Relaxed structures: Ca(OH)2 on Mo0.75W0.25S2

In the stack, the two sheets are strained by up to about 3% to share a cell.

The stack (Ca13H26Mo12O26S32W4), relaxed in r2SCAN+rVV10:
113
Lattice="12.808 0 0 -6.404 11.092 0 0 0 23.6884" pbc="T T F"
S 0.003 1.849 7.011
S 3.199 1.851 7.013
S 6.408 1.85 7.01
S 9.603 1.851 7.013
S -1.602 4.622 7.008
S 1.602 4.618 7.01
S 4.802 4.622 7.009
S 8.005 4.618 7.01
S -3.2 7.395 7.009
S -0.003 7.396 7.011
S 3.206 7.395 7.01
S 6.401 7.396 7.013
S -4.804 10.168 7.008
S -1.6 10.165 7.009
S 1.601 10.169 7.008
S 4.804 10.164 7.011
Mo -1.601 2.779 8.559
W 1.6 2.773 8.559
Mo 4.804 2.78 8.56
W 8.005 2.774 8.56
Mo -3.198 5.543 8.557
Mo -0.006 5.541 8.557
Mo 3.207 5.542 8.559
Mo 6.398 5.543 8.56
Mo -4.804 8.326 8.558
W -1.602 8.32 8.555
Mo 1.602 8.325 8.557
W 4.802 8.319 8.559
Mo -6.399 11.089 8.559
Mo -3.208 11.09 8.558
Mo 0.006 11.09 8.557
Mo 3.198 11.089 8.559
S 0.003 1.849 10.111
S 6.41 1.848 10.108
S 3.2 1.85 10.107
S 9.603 1.85 10.109
S -1.604 4.623 10.107
S 1.6 4.617 10.107
S 4.802 4.622 10.113
S 8.006 4.62 10.109
S -3.199 7.399 10.101
S -0.004 7.395 10.095
S 3.203 7.394 10.107
S 6.4 7.399 10.108
S -4.803 10.17 10.109
S -1.598 10.165 10.099
S 1.602 10.166 10.105
S 4.804 10.164 10.111
H 11.147 0.738 12.475
H 1.789 1.593 12.476
H 5.237 2.445 12.476
H 8.684 3.299 12.476
H -0.677 4.153 12.477
H 2.772 5.005 12.476
H 6.221 5.859 12.475
H -3.138 6.713 12.48
H 0.309 7.564 12.482
H 3.758 8.416 12.477
H 7.208 9.272 12.477
H -2.151 10.125 12.481
H 1.296 10.975 12.479
O 11.147 0.74 13.437
O 1.786 1.591 13.438
O 5.233 2.445 13.438
O 8.685 3.297 13.438
O -0.672 4.149 13.44
O 2.775 5.007 13.439
O 6.222 5.856 13.437
O -3.137 6.706 13.443
O 0.314 7.567 13.445
O 3.76 8.422 13.439
O 7.204 9.269 13.439
O -2.157 10.123 13.444
O 1.295 10.982 13.441
Ca 0.31 0.17 14.585
Ca 3.758 1.023 14.585
Ca 7.206 1.877 14.585
Ca 10.655 2.73 14.585
Ca 1.296 3.583 14.585
Ca 4.744 4.436 14.584
Ca 8.192 5.289 14.585
Ca -1.167 6.143 14.586
Ca 2.281 6.996 14.585
Ca 5.729 7.849 14.585
Ca -3.631 8.702 14.585
Ca -0.183 9.556 14.586
Ca 3.265 10.409 14.585
O 5.729 0.455 15.732
O 9.177 1.308 15.732
O -0.183 2.161 15.732
O 3.265 3.014 15.731
O 6.714 3.868 15.731
O -2.645 4.721 15.732
O 0.803 5.573 15.732
O 4.252 6.427 15.731
O 7.699 7.28 15.732
O -1.661 8.133 15.732
O 1.787 8.988 15.732
O 5.237 9.84 15.732
O -4.124 10.693 15.732
H 5.729 0.454 16.694
H 9.177 1.308 16.694
H -0.183 2.161 16.693
H 3.266 3.014 16.693
H 6.714 3.867 16.693
H -2.646 4.72 16.694
H 0.803 5.574 16.694
H 4.251 6.427 16.693
H 7.699 7.28 16.694
H -1.66 8.133 16.694
H 1.788 8.987 16.694
H 5.236 9.84 16.693
H -4.124 10.693 16.694
